Relaxed structures from a DFT study of gaseous LuOCl; name: chlorooxolutetium

They can include metastable forms and fragments. An ion may have rearranged or come apart. Learned potentials proposed many of the starting structures.

The neutral form of LuOCl (1 Cl, 1 Lu and 1 O atoms, singlet), relaxed in ωB97X-D3(BJ):
3
pbc="F F F"
Lu -0.554 0.251 -0.42
O -0.825 -1.507 -0.248
Cl 1.38 1.255 0.668

The cation of LuOCl (1 Cl, 1 Lu and 1 O atoms, charge +1, doublet), relaxed in ωB97X-D3(BJ):
3
pbc="F F F"
Lu -0.58 0.349 -0.489
O -0.665 -1.578 -0.103
Cl 1.245 1.228 0.591

The anion of LuOCl (1 Cl, 1 Lu and 1 O atoms, charge -1, doublet), relaxed in ωB97X-D3(BJ):
3
pbc="F F F"
Lu -0.576 0.248 -0.44
O -0.855 -1.551 -0.251
Cl 1.432 1.304 0.691
